Relaxed crystal structures

BiCuOS (P4/nmm), relaxed in HSE06+D3:
{"group": "P4/nmm", "origin": 2, "cell": {"a": 3.81, "c": 8.396}, "sites": [["Bi", "2c", 0.25, 0.25, 0.1501], ["Cu", "2b", 0.75, 0.25, 0.5], ["O", "2a", 0.75, 0.25, 0], ["S", "2c", 0.25, 0.25, 0.6701]]}

BiCuS2 (Pnma), relaxed in HSE06+D3:
{"group": "Pnma", "cell": {"a": 6.066, "b": 3.86, "c": 14.271}, "sites": [["Bi", "4c", 0.2287, 0.25, 0.0611], ["Cu", "4c", 0.7542, 0.75, 0.1714], ["S", "4c", 0.6369, 0.25, 0.096], ["S", "4c", 0.1294, 0.75, 0.1781]]}

BiPS4 (P4/nbm), relaxed in HSE06+D3:
{"group": "P4/nbm", "origin": 2, "cell": {"a": 6.885, "c": 5.577}, "sites": [["Bi", "2a", 0.25, 0.25, 0], ["P", "2c", 0.75, 0.25, 0], ["S", "8m", 0.9097, 0.0903, 0.2402]]}

BiB3S6 (R3), relaxed in HSE06+D3:
{"group": "R3", "cell": {"a": 8.545, "c": 9.969}, "sites": [["Bi", "3a", 0, 0, 0.469], ["B", "9b", 0.177, 0.2172, 0.0115], ["S", "9b", 0.377, 0.4373, 0.998], ["S", "9b", 0.2375, 0.0432, 0.0096]]}

BiB3O3S3 (R3), relaxed in HSE06+D3:
{"group": "R3", "cell": {"a": 7.597, "c": 10.313}, "sites": [["Bi", "3a", 0, 0, 0.478], ["B", "9b", 0.1786, 0.1833, 0.0278], ["S", "9b", 0.418, 0.4204, 0.0206], ["O", "9b", 0.1821, 0.0045, 0.0287]]}

Bi2O2S (I4/mmm), relaxed in HSE06+D3:
{"group": "I4/mmm", "cell": {"a": 3.778, "c": 11.757}, "sites": [["Bi", "4e", 0, 0, 0.358], ["O", "4d", 0, 0.5, 0.25], ["S", "2a", 0, 0, 0]]}

BiCuS2 (P21/m), relaxed in HSE06+D3:
{"group": "P2_1/m", "cell": {"a": 5.792, "b": 3.815, "c": 7.572, "beta": 94.23}, "sites": [["Bi", "2e", 0.7596, 0.25, 0.1585], ["Cu", "2e", 0.348, 0.75, 0.2982], ["S", "2e", 0.2024, 0.25, 0.1611], ["S", "2e", 0.7306, 0.75, 0.392]]}

BiAsS3 (R3c), relaxed in HSE06+D3:
{"group": "R3c", "cell": {"a": 6.553, "c": 19.764}, "sites": [["As", "6a", 0, 0, 0.054], ["Bi", "6a", 0, 0, 0.7491], ["S", "18b", 0.3262, 0.0601, -0.0025]]}

BiSF (R3m), relaxed in HSE06+D3:
{"group": "R3m", "cell": {"a": 4.018, "c": 13.377}, "sites": [["Bi", "3a", 0, 0, 0], ["S", "3a", 0, 0, 0.227], ["F", "3a", 0, 0, 0.7247]]}

BiB3S6 (P63/m), relaxed in HSE06+D3:
{"group": "P6_3/m", "cell": {"a": 8.631, "c": 7.098}, "sites": [["Bi", "2b", 0, 0, 0], ["B", "6h", 0.159, 0.4522, 0.25], ["S", "6h", 0.0975, 0.6231, 0.25], ["S", "6h", 0.2715, 0.0396, 0.25]]}
